Relaxed surfaces of SnSe2O6 (P-3)

Miller indices refer to the conventional cell with roughly a = 4.9 Å, c = 6.2 Å. A slab's termination, or an adsorbate's site, needn't be the most stable one. Unless it was free, the lattice is the bulk crystal's, which may come from another functional.

A (0001) slab (18 O, 6 Se and 3 Sn atoms), relaxed in r2SCAN+rVV10:
27
Lattice="4.9875 0 0 -2.4937 4.3193 0 0 0 30.1842" pbc="T T F"
Se 2.494 1.44 7.14
O 1.64 0.15 7.84
O 4.038 1.345 7.84
O 1.803 2.824 7.84
Sn 0 0 9.063
O 0.692 1.495 10.284
O -1.545 2.972 10.284
O 0.853 4.171 10.284
Se 0 2.88 10.991
Se 2.494 1.44 13.165
O 1.642 0.147 13.872
O 4.039 1.348 13.872
O 1.8 2.824 13.872
Sn 0 0 15.092
O 0.693 1.496 16.312
O -1.545 2.971 16.312
O 0.852 4.172 16.312
Se 0 2.88 17.019
Se 2.494 1.44 19.193
O 1.641 0.148 19.9
O 4.039 1.347 19.9
O 1.801 2.824 19.9
Sn 0 0 21.121
O 0.69 1.495 22.344
O -1.544 2.974 22.344
O 0.854 4.169 22.344
Se 0 2.88 23.044
